Relaxed point defects in SiZn3Al6P4Se8 (I-42m)

Each is one defect in a periodic cell, named by the atoms that it adds and removes. Nearby atoms may have rearranged, and its site needn't be the most stable one. Unless it was free, the lattice is the bulk crystal's, which may come from another functional.

Al in place of one Se atom (Al25P16Se31Si4Zn12, charge +1), loosely relaxed in r2SCAN:
88
Lattice="0 10.8798 0 10.8798 5.4399 0 2.7199 -2.7199 -16.6162" pbc="T T T"
Zn 5.454 0.015 -16.589
Si 2.726 2.724 -16.59
Si 2.735 8.147 -16.567
Si 8.14 8.188 -16.569
P 6.879 1.444 -15.359
P 4.053 -1.394 -15.293
P 4.069 4.052 -15.335
P 9.493 4.052 -15.318
P 6.833 6.84 -15.297
P 12.282 6.842 -15.313
P 9.486 9.523 -15.326
P 12.285 12.277 -15.287
Al 5.464 2.731 -13.967
Al 10.875 8.178 -13.961
Al 8.165 10.912 -13.96
Al 2.718 0 -13.937
Al 10.879 2.726 -13.937
Al 2.741 5.434 -13.946
Al 8.161 5.435 -13.946
Al 5.441 8.16 -13.929
Se 4.203 1.259 -12.511
Se 6.691 4.188 -12.483
Se 12.127 4.195 -12.481
Se 4.197 6.684 -12.479
Se 9.636 6.694 -12.507
Se 6.699 9.644 -12.502
Se 12.138 9.628 -12.503
Se 9.633 12.129 -12.486
Zn 2.699 2.695 -11.185
Zn 8.146 2.694 -11.174
Zn 2.706 8.139 -11.18
Zn 8.144 8.139 -11.201
Se 12.127 12.158 -9.767
Se 6.733 1.228 -9.744
Se 4.121 4.116 -9.746
Se 9.552 4.13 -9.738
Se 6.715 6.719 -9.734
Se 12.14 6.715 -9.736
Se 9.549 9.529 -9.713
Se 4.132 9.56 -9.745
Al 2.694 -0.025 -8.312
Al 5.416 2.65 -8.341
Al 2.647 5.4 -8.344
Al 8.124 5.41 -8.305
Al 5.394 8.119 -8.309
Al 10.839 8.115 -8.276
Al 8.138 10.815 -8.271
Al 10.848 13.578 -8.307
Se 3.994 1.407 -6.87
Se 6.875 3.925 -6.859
Se 3.919 6.856 -6.855
Se 1.415 9.419 -6.877
Se 1.402 3.965 -6.843
Se 9.402 6.796 -6.771
Se 6.801 9.373 -6.769
Se 9.415 12.267 -6.843
Zn 5.123 5.113 -5.792
Zn 10.876 10.867 -5.504
Zn 10.928 5.372 -5.393
Zn 5.364 10.885 -5.393
Se 9.494 3.835 -4.164
Al 7.54 7.568 -4.233
Se 3.802 9.486 -4.156
Se 1.438 1.511 -4.102
Se 3.969 3.945 -4.077
Se 1.443 6.832 -4.116
Se 6.903 12.323 -4.111
Se 9.329 9.346 -4.008
Al 8.328 5.473 -2.853
Al 5.451 8.339 -2.843
Al 5.491 2.732 -2.637
Al 2.743 5.457 -2.642
Al 10.91 8.122 -2.563
Al 2.687 10.937 -2.63
Al 8.095 10.92 -2.565
Al 10.921 13.572 -2.64
P 6.831 4.211 -1.399
P 4.204 6.819 -1.402
P 1.339 4.142 -1.273
P 9.583 6.724 -1.259
P 1.325 9.573 -1.282
P 6.71 9.588 -1.254
P 4.135 12.23 -1.286
P 9.578 12.206 -1.276
Si 5.488 5.487 -0.064
Zn 2.773 8.158 -0.045
Zn 8.162 8.167 -0.004
Zn 8.161 13.659 -0.03

Al in place of one Se atom (Al25P16Se31Si4Zn12, charge +3), relaxed in r2SCAN:
88
Lattice="0 10.8798 0 10.8798 5.4399 0 2.7199 -2.7199 -16.6162" pbc="T T T"
Zn 5.427 5.414 -16.595
Zn 10.876 5.426 -16.611
Zn 10.847 10.865 -16.599
P 4.019 -1.419 -15.321
P 6.825 1.375 -15.319
P 4.031 3.98 -15.291
P 9.456 4.029 -15.32
P 6.83 6.843 -15.307
P 12.28 6.833 -15.3
P 9.434 9.463 -15.28
P 12.27 12.261 -15.306
Al 2.657 -0.075 -13.981
Al 5.492 2.716 -13.953
Al 10.845 2.697 -13.982
Al 2.702 5.394 -13.972
Al 8.147 5.435 -13.964
Al 5.369 8.1 -13.981
Al 10.867 8.149 -13.95
Al 8.169 10.927 -13.949
Se 6.662 4.202 -12.482
Se 12.054 4.203 -12.48
Se 4.207 6.619 -12.48
Se 9.623 6.669 -12.502
Se 12.121 9.618 -12.493
Se 9.645 12.103 -12.469
Se 4.115 1.217 -12.429
Se 6.691 9.535 -12.433
Zn 2.514 7.954 -11.472
Zn 8.196 2.764 -11.286
Zn 2.654 2.779 -11.096
Zn 8.258 8.079 -11.08
Al 5.109 10.499 -10.655
Se 9.532 4.117 -9.755
Se 4.151 4.164 -9.765
Se 6.721 6.698 -9.784
Se 12.122 6.712 -9.786
Se 9.634 9.6 -9.761
Se 6.744 1.3 -9.718
Se 12.223 12.229 -9.74
Al 5.381 2.786 -8.257
Al 8.156 5.426 -8.278
Al 2.733 5.45 -8.297
Al 5.566 8.107 -8.277
Al 10.878 8.167 -8.267
Al 8.241 10.829 -8.258
Al 10.866 13.618 -8.315
Al 2.603 0.145 -8.227
Se 4.036 1.394 -6.855
Se 1.443 4.025 -6.863
Se 4.022 6.937 -6.909
Se 9.458 6.851 -6.854
Se 1.459 9.449 -6.893
Se 6.85 9.478 -6.861
Se 9.462 12.315 -6.864
Se 6.846 4.016 -6.847
Zn 10.873 5.43 -5.393
Zn 5.428 5.471 -5.4
Zn 10.873 10.862 -5.4
Zn 5.428 10.861 -5.322
Se 1.47 1.457 -4.113
Se 3.958 3.973 -4.133
Se 9.401 3.95 -4.117
Se 1.456 6.904 -4.112
Se 6.905 6.92 -4.108
Se 3.946 9.381 -4.101
Se 9.391 9.4 -4.117
Se 6.911 12.351 -4.109
Al 5.422 2.719 -2.666
Al 2.705 5.43 -2.665
Al 8.148 5.428 -2.665
Al 10.864 8.143 -2.668
Al 10.863 13.582 -2.651
Al 5.428 8.147 -2.64
Al 2.699 10.86 -2.648
Al 8.151 10.867 -2.649
P 1.306 4.102 -1.302
P 6.747 4.106 -1.294
P 4.101 6.743 -1.284
P 9.548 6.743 -1.295
P 1.306 9.533 -1.277
P 6.75 9.552 -1.279
P 4.106 12.189 -1.299
P 9.541 12.187 -1.273
Zn 2.702 2.702 -0.013
Si 5.43 5.428 -0.009
Si 5.422 10.876 -0.005
Si 10.87 10.853 -0.009
Si 10.856 16.294 -0.008

Al in place of one Se atom (Al25P16Se31Si4Zn12, charge -1), loosely relaxed in r2SCAN:
88
Lattice="0 10.8798 0 10.8798 5.4399 0 2.7199 -2.7199 -16.6162" pbc="T T T"
Si 2.768 8.155 -16.569
Si 8.149 8.232 -16.578
P 6.863 1.436 -15.352
P 4.084 -1.396 -15.285
P 9.487 4.05 -15.327
P 4.054 4.058 -15.335
P 6.842 6.873 -15.299
P 12.293 6.853 -15.323
P 9.483 9.54 -15.301
P 12.3 12.277 -15.302
Al 2.732 0.005 -13.962
Al 5.457 2.739 -13.981
Al 10.884 2.728 -13.965
Al 8.165 5.447 -13.966
Al 10.878 8.18 -13.97
Al 8.162 10.925 -13.951
Al 2.731 5.434 -13.948
Al 5.456 8.168 -13.912
Se 4.203 1.266 -12.527
Se 6.695 4.197 -12.508
Se 12.132 4.201 -12.518
Se 4.183 6.692 -12.485
Se 9.637 6.698 -12.52
Se 6.716 9.645 -12.489
Se 12.13 9.627 -12.506
Se 9.638 12.147 -12.5
Zn 2.697 2.691 -11.188
Zn 8.15 2.705 -11.171
Zn 2.676 8.14 -11.17
Zn 8.157 8.141 -11.171
Se 6.718 1.249 -9.79
Se 4.103 4.114 -9.79
Se 9.571 4.125 -9.767
Se 6.726 6.723 -9.754
Se 12.146 6.707 -9.767
Se 4.114 9.572 -9.789
Se 12.106 12.149 -9.785
Se 9.559 9.546 -9.732
Al 5.405 2.679 -8.353
Al 2.69 -0.035 -8.321
Al 2.663 5.406 -8.348
Al 8.115 5.375 -8.311
Al 5.365 8.117 -8.326
Al 10.849 8.111 -8.297
Al 8.116 10.845 -8.305
Al 10.844 13.57 -8.307
Se 3.984 1.399 -6.891
Se 6.825 3.939 -6.928
Se 1.385 3.977 -6.866
Se 3.933 6.827 -6.934
Se 1.397 9.43 -6.875
Se 6.778 9.434 -6.858
Se 9.425 12.252 -6.855
Se 9.43 6.795 -6.848
Zn 5.706 5.713 -5.541
Zn 10.889 5.403 -5.393
Zn 10.806 10.787 -5.44
Zn 5.355 10.87 -5.398
Al 7.171 7.188 -4.267
Se 4.115 4.095 -4.178
Se 1.451 1.529 -4.11
Se 9.477 3.882 -4.115
Se 1.429 6.817 -4.13
Se 9.238 9.258 -4.077
Se 3.838 9.462 -4.107
Se 6.895 12.329 -4.121
Al 5.469 2.794 -2.692
Al 2.789 5.432 -2.699
Al 8.285 5.526 -2.749
Al 5.502 8.289 -2.745
Al 10.921 13.575 -2.659
Al 10.861 8.133 -2.614
Al 2.702 10.943 -2.645
Al 8.093 10.877 -2.622
P 6.822 4.185 -1.352
P 4.166 6.807 -1.358
P 1.332 4.141 -1.319
P 1.344 9.569 -1.286
P 9.566 12.191 -1.307
P 4.139 12.264 -1.31
P 9.619 6.732 -1.22
P 6.714 9.624 -1.219
Si 5.47 5.475 -0.06
Zn 2.723 2.744 -0.002
Si 0.012 5.449 -0.008
Zn 2.772 8.169 -0.021
Zn 8.162 8.173 -0.01
Zn 8.165 13.639 -0.03

Al in place of one Se atom (Al25P16Se31Si4Zn12, charge +2, atomic moments summing to 0.4 μB), relaxed in r2SCAN:
88
Lattice="0 10.8798 0 10.8798 5.4399 0 2.7199 -2.7199 -16.6162" pbc="T T T"
Zn 5.425 5.411 -16.584
Si 8.137 8.157 -16.613
Zn 10.841 10.865 -16.604
P 4.013 -1.421 -15.309
P 6.82 1.366 -15.308
P 4.033 3.969 -15.292
P 9.447 4.025 -15.323
P 6.821 6.842 -15.299
P 12.275 6.824 -15.305
P 9.428 9.469 -15.281
P 12.264 12.262 -15.309
Al 2.672 -0.054 -13.958
Al 10.823 2.688 -13.98
Al 2.696 5.382 -13.985
Al 8.141 5.43 -13.957
Al 5.388 8.126 -13.955
Al 10.863 8.147 -13.96
Al 5.455 2.673 -13.927
Al 8.124 10.883 -13.919
Se 6.653 4.179 -12.493
Se 12.049 4.189 -12.488
Se 4.197 6.613 -12.496
Se 9.625 6.671 -12.516
Se 12.112 9.622 -12.51
Se 9.614 12.094 -12.476
Se 4.12 1.183 -12.393
Se 6.636 9.556 -12.385
Zn 2.431 7.866 -11.514
Zn 8.164 2.735 -11.256
Zn 2.647 2.762 -11.106
Zn 8.232 8.086 -11.095
Al 4.974 10.413 -10.239
Se 4.155 4.144 -9.758
Se 9.533 4.079 -9.753
Se 6.78 6.644 -9.794
Se 12.069 6.773 -9.797
Se 6.706 1.275 -9.667
Se 9.597 9.617 -9.746
Se 12.204 12.188 -9.737
Al 2.759 0.126 -8.459
Al 5.582 8.214 -8.451
Al 8.182 5.421 -8.275
Al 2.768 5.464 -8.294
Al 10.874 8.194 -8.268
Al 10.907 13.629 -8.305
Al 5.371 2.783 -8.21
Al 8.231 10.838 -8.211
Se 4.08 6.981 -6.982
Se 1.526 9.511 -6.987
Se 1.453 4.046 -6.858
Se 3.993 1.41 -6.839
Se 6.862 4.023 -6.83
Se 9.469 6.858 -6.844
Se 6.878 9.444 -6.837
Se 9.489 12.335 -6.847
Zn 10.938 5.428 -5.462
Zn 5.433 5.521 -5.458
Zn 5.429 10.86 -5.39
Zn 10.9 10.884 -5.403
Se 1.484 1.459 -4.106
Se 3.977 4.008 -4.14
Se 9.436 3.974 -4.125
Se 1.472 6.924 -4.102
Se 6.909 6.929 -4.097
Se 3.958 9.391 -4.1
Se 9.41 9.414 -4.114
Se 6.903 12.344 -4.11
Al 5.419 2.723 -2.679
Al 2.709 5.434 -2.666
Al 8.154 5.427 -2.673
Al 10.871 8.139 -2.672
Al 8.147 10.869 -2.655
Al 5.427 8.151 -2.641
Al 2.706 10.858 -2.648
Al 10.864 13.59 -2.649
P 1.309 4.1 -1.304
P 6.744 4.106 -1.3
P 4.1 6.744 -1.279
P 9.548 6.745 -1.296
P 1.309 9.536 -1.269
P 6.746 9.557 -1.277
P 4.106 12.193 -1.298
P 9.541 12.185 -1.275
Zn 2.698 2.699 -0.004
Si 5.421 5.42 -0.005
Zn 8.15 8.143 0.002
Si 10.87 10.847 -0.009
Si 10.855 16.298 -0.004

Al in place of one P atom (Al25P15Se32Si4Zn12, charge -2), relaxed in r2SCAN:
88
Lattice="0 10.8798 0 10.8798 5.4399 0 2.7199 -2.7199 -16.6162" pbc="T T T"
Si 8.199 2.736 -16.606
Zn 10.861 10.869 -16.614
P 6.859 1.429 -15.354
Al 4.107 -1.336 -15.334
P 4.039 4.049 -15.322
P 9.56 4.036 -15.33
P 6.888 6.792 -15.303
P 12.252 6.904 -15.308
P 9.427 9.494 -15.336
P 12.27 12.237 -15.341
Al 5.43 2.707 -13.969
Al 10.929 2.697 -13.954
Al 8.227 5.415 -13.981
Al 10.856 8.212 -13.979
Al 8.103 10.87 -13.959
Al 2.683 0.02 -13.91
Al 2.722 5.455 -13.949
Al 5.456 8.112 -13.905
Se 6.725 4.186 -12.534
Se 9.664 6.701 -12.514
Se 12.107 9.656 -12.5
Se 9.616 12.113 -12.529
Se 4.179 1.329 -12.442
Se 12.057 4.172 -12.417
Se 4.2 6.585 -12.419
Se 6.742 9.608 -12.429
Zn 8.176 2.714 -11.213
Zn 2.724 2.782 -11.174
Zn 2.724 8.132 -11.24
Zn 8.215 8.167 -11.174
Se 6.765 6.74 -9.751
Se 4.133 9.565 -9.768
Se 6.749 1.313 -9.749
Se 9.563 4.139 -9.738
Se 4.152 4.164 -9.72
Se 12.187 6.759 -9.749
Se 9.618 9.582 -9.731
Se 12.181 12.182 -9.736
Al 2.726 -0.003 -8.327
Al 5.438 2.719 -8.3
Al 2.714 5.447 -8.293
Al 8.153 5.435 -8.292
Al 5.444 8.159 -8.328
Al 10.896 8.158 -8.288
Al 8.169 10.881 -8.317
Al 10.878 13.6 -8.308
Se 4.028 1.4 -6.861
Se 4.015 6.881 -6.867
Se 9.464 6.858 -6.855
Se 1.413 9.478 -6.873
Se 6.863 9.459 -6.879
Se 9.459 12.298 -6.861
Se 1.439 4.009 -6.841
Se 6.849 4.019 -6.847
Zn 5.403 5.44 -5.44
Zn 10.88 5.448 -5.415
Zn 5.444 10.861 -5.427
Zn 10.873 10.861 -5.438
Se 1.475 6.91 -4.182
Se 6.936 12.343 -4.152
Se 1.475 1.47 -4.106
Se 3.963 3.962 -4.116
Se 9.4 3.967 -4.14
Se 6.873 6.915 -4.148
Se 3.965 9.408 -4.117
Se 9.404 9.4 -4.121
Al 5.45 2.698 -2.675
Al 2.712 5.459 -2.674
Al 8.135 5.45 -2.699
Al 5.436 8.167 -2.66
Al 8.153 10.87 -2.668
Al 10.885 13.571 -2.707
Al 10.877 8.153 -2.642
Al 2.703 10.865 -2.64
P 9.526 6.736 -1.358
P 1.297 9.504 -1.35
P 6.759 4.118 -1.321
P 1.317 4.163 -1.33
P 4.134 6.759 -1.301
P 6.761 9.557 -1.296
P 4.136 12.197 -1.332
P 9.552 12.198 -1.319
Zn 2.77 2.785 -0.048
Zn 2.725 8.175 -0.002
Zn 8.216 8.174 -0.007
Si 5.415 10.868 -0.002
Si 10.877 10.892 0
Si 10.877 16.308 -0.03

Al in place of one P atom (Al25P15Se32Si4Zn12, charge -1, atomic moments summing to 0.4 μB), relaxed in r2SCAN:
88
Lattice="0 10.8798 0 10.8798 5.4399 0 2.7199 -2.7199 -16.6162" pbc="T T T"
Si 8.192 2.735 -16.608
Si 8.15 8.13 -16.604
Si 13.577 8.179 -16.611
P 12.268 12.238 -15.355
Al 4.07 -1.387 -15.322
P 6.869 1.451 -15.293
P 4.037 4.046 -15.323
P 9.549 4.023 -15.328
P 6.912 6.764 -15.303
P 12.223 6.919 -15.318
P 9.429 9.497 -15.329
Al 10.941 2.705 -13.961
Al 8.242 5.405 -13.955
Al 2.731 5.465 -13.96
Al 10.849 8.222 -13.957
Al 2.712 0.129 -13.945
Al 5.432 2.748 -13.932
Al 5.554 8.122 -13.925
Al 8.145 10.885 -13.924
Se 6.732 4.208 -12.505
Se 12.127 4.2 -12.493
Se 4.218 6.638 -12.476
Se 9.679 6.694 -12.503
Se 12.123 9.668 -12.507
Se 9.639 12.148 -12.507
Se 4.195 1.334 -12.438
Se 6.76 9.616 -12.427
Zn 8.171 2.722 -11.171
Zn 2.725 2.785 -11.164
Zn 2.744 8.157 -11.239
Zn 8.22 8.15 -11.156
Se 12.193 6.756 -9.757
Se 4.141 9.575 -9.767
Se 12.192 12.2 -9.758
Se 6.743 1.302 -9.748
Se 9.584 4.149 -9.743
Se 4.153 4.171 -9.727
Se 6.761 6.741 -9.745
Se 9.614 9.581 -9.729
Al 2.725 -0.003 -8.322
Al 5.441 2.722 -8.304
Al 8.158 5.434 -8.293
Al 2.713 5.458 -8.302
Al 5.443 8.163 -8.318
Al 10.898 8.153 -8.291
Al 8.17 10.884 -8.309
Al 10.885 13.6 -8.31
Se 4.017 1.417 -6.866
Se 1.446 4.007 -6.852
Se 4.008 6.884 -6.862
Se 9.456 6.866 -6.855
Se 1.424 9.464 -6.868
Se 6.868 9.459 -6.87
Se 9.466 12.299 -6.854
Se 6.85 4.019 -6.846
Zn 10.878 10.849 -5.45
Zn 5.432 10.869 -5.45
Zn 5.392 5.434 -5.447
Zn 10.869 5.435 -5.446
Se 9.391 3.955 -4.154
Se 1.473 6.879 -4.155
Se 1.459 1.461 -4.115
Se 3.95 3.946 -4.107
Se 6.862 6.906 -4.149
Se 3.961 9.411 -4.118
Se 9.399 9.399 -4.122
Se 6.898 12.339 -4.119
Al 5.42 2.693 -2.656
Al 2.706 5.429 -2.663
Al 8.113 5.427 -2.718
Al 10.852 8.132 -2.661
Al 5.422 8.153 -2.667
Al 2.681 10.851 -2.659
Al 8.145 10.862 -2.671
Al 10.87 13.562 -2.721
P 9.499 6.721 -1.37
P 1.293 9.484 -1.36
P 1.287 4.124 -1.302
P 6.744 4.107 -1.312
P 4.119 6.745 -1.296
P 6.752 9.547 -1.304
P 4.099 12.166 -1.294
P 9.546 12.194 -1.325
Zn 2.834 2.854 -0.057
Si 10.848 16.278 -0.083
Zn 2.721 8.169 0
Zn 8.198 8.163 -0.014
Zn 8.138 13.581 -0.004

Al in place of one Zn atom (Al25P16Se32Si4Zn11, charge +1), loosely relaxed in r2SCAN:
88
Lattice="0 10.8798 0 10.8798 5.4399 0 2.7199 -2.7199 -16.6162" pbc="T T T"
P 4.041 -1.404 -15.314
P 6.846 1.403 -15.317
P 4.041 4.042 -15.312
P 9.485 4.039 -15.311
P 6.84 6.838 -15.313
P 12.282 6.835 -15.312
P 9.478 9.475 -15.316
P 12.284 12.282 -15.315
Al 2.754 0.023 -13.957
Al 5.448 2.722 -13.954
Al 10.861 2.692 -13.955
Al 2.692 5.417 -13.957
Al 5.468 8.186 -13.955
Al 10.877 8.154 -13.953
Al 8.162 10.88 -13.954
Al 8.163 5.44 -13.949
Se 4.203 1.253 -12.493
Se 6.677 4.206 -12.506
Se 12.161 4.166 -12.466
Se 4.167 6.715 -12.465
Se 9.65 6.672 -12.503
Se 6.704 9.63 -12.491
Se 12.124 9.625 -12.494
Se 9.626 12.127 -12.492
Zn 2.726 2.721 -11.166
Zn 8.14 2.72 -11.177
Al 2.719 8.156 -11.175
Zn 8.191 8.157 -11.171
Se 6.729 1.292 -9.762
Se 4.161 4.142 -9.771
Se 9.572 4.147 -9.773
Se 6.753 6.732 -9.767
Se 12.168 6.739 -9.767
Se 4.112 9.549 -9.792
Se 9.597 9.591 -9.762
Se 12.211 12.204 -9.783
Al 2.687 0.021 -8.304
Al 5.447 2.717 -8.307
Al 2.759 5.414 -8.302
Al 8.164 5.439 -8.3
Al 5.469 8.128 -8.306
Al 10.876 8.163 -8.308
Al 8.16 10.878 -8.322
Al 10.856 13.635 -8.306
Se 4.011 1.416 -6.877
Se 1.423 4.03 -6.875
Se 6.865 4.014 -6.863
Se 4.011 6.875 -6.871
Se 9.452 6.873 -6.862
Se 1.43 9.449 -6.868
Se 6.858 9.457 -6.879
Se 9.463 12.304 -6.884
Zn 5.435 5.438 -5.445
Zn 10.87 5.445 -5.446
Zn 5.43 10.875 -5.445
Zn 10.876 10.891 -5.441
Se 1.468 1.47 -4.123
Se 3.967 3.968 -4.12
Se 9.41 3.967 -4.12
Se 1.472 6.912 -4.117
Se 6.906 6.91 -4.122
Se 3.968 9.406 -4.118
Se 9.409 9.411 -4.125
Se 6.907 12.343 -4.123
Al 5.44 2.718 -2.672
Al 2.722 5.439 -2.667
Al 8.159 5.439 -2.672
Al 5.441 8.158 -2.667
Al 10.88 8.163 -2.672
Al 2.718 10.88 -2.671
Al 8.159 10.877 -2.669
Al 10.879 13.598 -2.667
P 1.32 4.122 -1.297
P 6.762 4.118 -1.301
P 4.124 6.757 -1.295
P 9.562 6.759 -1.302
P 1.319 9.56 -1.298
P 6.758 9.56 -1.296
P 4.118 12.199 -1.3
P 9.561 12.195 -1.297
Si 0.001 0.001 -0.007
Zn 2.723 2.725 0
Si 0.001 5.438 0.001
Si 5.447 5.437 -0.002
Zn 2.72 8.162 0
Zn 8.161 8.159 -0.002
Si 5.437 10.882 -0.003
Zn 8.159 13.597 0

Al in place of one Si atom (Al25P16Se32Si3Zn12, charge -1), relaxed in r2SCAN:
88
Lattice="0 10.8798 0 10.8798 5.4399 0 2.7199 -2.7199 -16.6162" pbc="T T T"
Zn 5.445 0.009 -16.609
Zn 10.876 10.872 -16.609
P 4.092 -1.352 -15.272
P 6.857 1.408 -15.324
P 4.032 4.037 -15.313
P 9.493 4.04 -15.312
P 6.826 6.842 -15.316
P 12.289 6.84 -15.311
P 9.466 9.471 -15.322
P 12.233 12.227 -15.27
Al 5.444 2.724 -13.958
Al 8.158 5.441 -13.966
Al 10.88 8.157 -13.956
Al 2.754 0.002 -13.944
Al 10.887 2.693 -13.943
Al 2.69 5.434 -13.941
Al 5.438 8.186 -13.94
Al 8.16 10.879 -13.945
Se 4.203 1.271 -12.483
Se 6.689 4.201 -12.506
Se 12.135 4.194 -12.502
Se 4.189 6.685 -12.5
Se 9.632 6.681 -12.507
Se 6.711 9.628 -12.476
Se 12.119 9.609 -12.479
Se 9.613 12.132 -12.48
Zn 2.724 2.72 -11.171
Zn 8.15 2.725 -11.179
Zn 2.727 8.162 -11.189
Zn 8.176 8.158 -11.175
Se 4.14 4.146 -9.753
Se 9.571 4.146 -9.753
Se 6.742 6.738 -9.757
Se 4.144 9.581 -9.755
Se 9.595 9.577 -9.753
Se 12.176 12.183 -9.763
Se 6.735 1.306 -9.749
Se 12.185 6.734 -9.745
Al 2.724 -0.007 -8.303
Al 5.433 2.723 -8.305
Al 2.712 5.444 -8.316
Al 8.154 5.442 -8.303
Al 5.443 8.16 -8.314
Al 10.885 8.155 -8.302
Al 8.166 10.88 -8.318
Al 10.881 13.604 -8.317
Se 4.015 1.423 -6.859
Se 1.426 4.019 -6.864
Se 6.856 4.017 -6.86
Se 4.014 6.862 -6.874
Se 9.458 6.86 -6.861
Se 1.418 9.456 -6.863
Se 6.87 9.46 -6.874
Se 9.455 12.311 -6.874
Zn 10.872 10.884 -5.451
Zn 5.421 5.439 -5.442
Zn 10.873 5.437 -5.429
Zn 5.455 10.888 -5.447
Se 1.463 1.472 -4.122
Se 3.965 3.961 -4.117
Se 9.412 3.964 -4.116
Se 1.48 6.888 -4.141
Se 6.886 6.91 -4.14
Se 3.993 9.416 -4.145
Se 9.396 9.433 -4.141
Se 6.91 12.361 -4.114
Al 5.437 2.721 -2.657
Al 2.721 5.436 -2.663
Al 8.16 5.464 -2.679
Al 5.438 8.163 -2.672
Al 10.848 8.166 -2.679
Al 2.714 10.854 -2.681
Al 8.155 10.883 -2.662
Al 10.912 13.595 -2.676
P 9.512 6.808 -1.356
P 1.368 9.512 -1.351
P 1.314 4.12 -1.307
P 6.768 4.12 -1.308
P 4.136 6.749 -1.297
P 6.747 9.567 -1.293
P 4.109 12.194 -1.309
P 9.566 12.198 -1.308
Si 5.462 5.44 0
Al 10.878 5.44 -0.002
Zn 2.719 8.149 -0.011
Zn 8.165 8.169 -0.009
Si 5.421 10.88 -0.001
Si 10.878 10.879 -0.003

Si in place of one Se atom (Al24P16Se31Si5Zn12, charge -2), relaxed in r2SCAN:
88
Lattice="0 10.8798 0 10.8798 5.4399 0 2.7199 -2.7199 -16.6162" pbc="T T T"
Zn 5.437 -0.004 -16.614
P 4.041 -1.407 -15.306
P 6.841 1.399 -15.32
P 4.03 4.032 -15.317
P 9.474 4.03 -15.331
P 6.841 6.836 -15.311
P 12.269 6.827 -15.325
P 9.473 9.477 -15.308
P 12.284 12.277 -15.313
Al 2.716 -0.004 -13.962
Al 5.442 2.717 -13.964
Al 10.875 2.719 -13.968
Al 2.715 5.434 -13.956
Al 8.161 5.428 -13.966
Al 5.442 8.153 -13.951
Al 10.875 8.151 -13.961
Al 8.159 10.882 -13.955
Se 4.186 1.25 -12.514
Se 6.689 4.186 -12.51
Se 12.132 4.181 -12.51
Se 4.189 6.682 -12.503
Se 9.625 6.683 -12.508
Se 6.693 9.624 -12.504
Se 12.128 9.618 -12.507
Se 9.63 12.133 -12.507
Zn 2.721 2.714 -11.165
Zn 8.167 2.724 -11.166
Zn 8.153 8.147 -11.162
Zn 2.724 8.153 -11.165
Se 6.733 1.297 -9.784
Se 4.133 4.134 -9.772
Se 9.571 4.15 -9.75
Se 12.185 6.721 -9.764
Se 4.14 9.57 -9.751
Se 9.578 9.57 -9.763
Se 12.158 12.182 -9.771
Se 6.734 6.736 -9.743
Al 2.72 -0.012 -8.298
Al 5.444 2.722 -8.31
Al 2.719 5.449 -8.314
Al 8.124 5.413 -8.271
Al 5.415 8.133 -8.272
Al 10.884 8.145 -8.313
Al 8.147 10.883 -8.32
Al 10.868 13.601 -8.305
Se 4.027 1.403 -6.869
Se 1.418 4.02 -6.877
Se 6.807 4.015 -6.868
Se 4.009 6.818 -6.875
Se 9.472 6.85 -6.879
Se 1.402 9.461 -6.864
Se 6.851 9.48 -6.88
Se 9.46 12.29 -6.867
Zn 10.819 5.403 -5.389
Zn 5.422 10.853 -5.386
Zn 10.92 10.909 -5.405
Zn 5.577 5.596 -5.159
Si 7.124 7.122 -4.325
Se 1.434 1.462 -4.107
Se 3.941 3.937 -4.105
Se 9.407 3.918 -4.082
Se 1.517 6.917 -4.081
Se 3.942 9.426 -4.09
Se 9.442 9.456 -4.111
Se 6.899 12.352 -4.096
Al 8.028 5.562 -2.794
Al 5.569 8.031 -2.796
Al 5.426 2.737 -2.651
Al 2.715 10.877 -2.668
Al 10.882 13.595 -2.661
Al 2.744 5.414 -2.643
Al 10.846 8.14 -2.649
Al 8.126 10.861 -2.648
P 1.304 4.11 -1.288
P 6.776 4.121 -1.306
P 9.548 6.713 -1.305
P 4.132 6.767 -1.304
P 6.718 9.546 -1.299
P 1.321 9.556 -1.284
P 4.115 12.198 -1.29
P 9.553 12.189 -1.293
Si 5.437 5.429 -0.031
Si 10.877 5.444 -0.006
Zn 2.729 8.146 -0.008
Zn 8.153 8.147 -0.045
Si 5.442 10.874 -0.005
Si 10.867 10.872 -0.001
Zn 8.152 13.604 -0.003
